Relaxed structures: Fm-3m Cu(110) on P-62m NaO(10-10)

3 cells of Cu(110) on 1 of NaO(10-10), with [1-1-2] along [0001]; the film is strained by +0.7% and −1.2% in the plane and +0.4% along its normal. The learned potential PET-MAD placed the film on the substrate, for up to three pairs of terminations. DFT then relaxed up to 6 Å on each side of the interface, with the rest of the substrate held and the rest of the film rigid, and the same atoms of each slab alone.

The interface (Cu30Na24O24), relaxed in r2SCAN+rVV10:
78
Lattice="4.4 0 0 0 6.1055 0 0 0 46.08" pbc="T T F"
Na 2.2 4.462 6.88
Na 4.399 2.004 7.125
O 0.749 6.067 7.08
O 3.641 6.073 7.095
O 1.435 3.062 8.648
O 2.958 3.068 8.643
Na 2.196 0.82 8.727
Na 4.399 4.878 8.808
Na 4.399 2.133 10.311
O 0.767 0.012 10.528
O 3.633 0.009 10.532
Na 2.2 4.172 10.672
Na 2.2 1.117 12.094
O 0.772 3.053 12.266
O 3.628 3.053 12.266
Na 0 5.189 12.442
O 1.438 0 14.029
O 2.962 0 14.029
Na 0 1.832 14.029
Na 2.2 3.872 14.029
Na 0 5.189 15.615
O 0.772 3.053 15.791
O 3.628 3.053 15.791
Na 2.2 1.117 15.963
Na 2.2 4.17 17.382
O 0.772 0 17.554
O 3.628 0 17.554
Na 0 2.137 17.729
Na 2.2 0.819 19.316
O 1.438 3.053 19.316
O 2.962 3.053 19.316
Na 0 4.885 19.316
Na 0 2.137 20.903
O 0.772 0 21.079
O 3.628 0 21.079
Na 2.2 4.17 21.251
Na 2.2 1.123 22.668
O 0.768 3.041 22.871
O 3.636 3.042 22.869
Na 0.001 5.192 22.995
Na 2.215 3.863 24.584
O 1.441 6.071 24.554
O 2.961 6.076 24.566
Na 4.392 1.882 24.714
Na 0.03 4.976 26.101
Na 2.162 1.083 26.363
O 1.118 3.046 26.459
O 3.318 3.028 26.498
Cu 0.085 2.169 27.849
Cu 2.175 3.938 27.844
Cu 3.423 6.08 28.381
Cu 1.206 6.043 29.239
Cu 2.55 1.998 29.365
Cu 4.146 4.038 29.383
Cu 0.393 1.952 30.51
Cu 1.903 4.039 30.536
Cu 3.352 6.054 30.716
Cu 1.149 6.051 31.85
Cu 2.592 1.996 31.85
Cu 4.104 3.998 31.855
Cu 0.406 1.976 33.084
Cu 1.89 4.017 33.09
Cu 3.349 6.05 33.131
Cu 2.615 1.979 34.361
Cu 4.082 4.014 34.361
Cu 1.148 6.049 34.361
Cu 0.415 1.98 35.602
Cu 1.882 4.015 35.602
Cu 3.348 6.05 35.602
Cu 2.617 1.982 36.841
Cu 4.084 4.018 36.841
Cu 1.15 6.053 36.841
Cu 0.415 1.98 38.139
Cu 1.882 4.016 38.139
Cu 3.349 6.051 38.139
Cu 2.614 1.98 39.279
Cu 4.08 4.015 39.279
Cu 1.147 6.05 39.279

The strained slab of Fm-3m Cu(110) alone (Cu30), relaxed in r2SCAN+rVV10:
30
Lattice="4.4 0 0 0 6.1055 0 0 0 25.6" pbc="T T F"
Cu 0.42 1.988 7.225
Cu 1.887 4.023 7.225
Cu 3.353 6.058 7.225
Cu 2.62 1.988 8.361
Cu 4.087 4.023 8.361
Cu 1.153 6.058 8.361
Cu 0.419 1.987 9.673
Cu 1.886 4.021 9.673
Cu 3.352 6.057 9.672
Cu 2.618 1.985 10.912
Cu 4.085 4.02 10.912
Cu 1.151 6.055 10.911
Cu 0.418 1.984 12.168
Cu 1.884 4.019 12.168
Cu 3.351 6.055 12.168
Cu 2.617 1.984 13.424
Cu 4.084 4.019 13.424
Cu 1.15 6.054 13.424
Cu 0.417 1.984 14.665
Cu 1.884 4.019 14.665
Cu 3.351 6.054 14.665
Cu 2.619 1.987 15.904
Cu 4.086 4.022 15.904
Cu 1.153 6.057 15.904
Cu 0.417 1.985 17.201
Cu 1.884 4.02 17.201
Cu 3.351 6.055 17.201
Cu 2.616 1.984 18.342
Cu 4.083 4.019 18.342
Cu 1.149 6.054 18.342
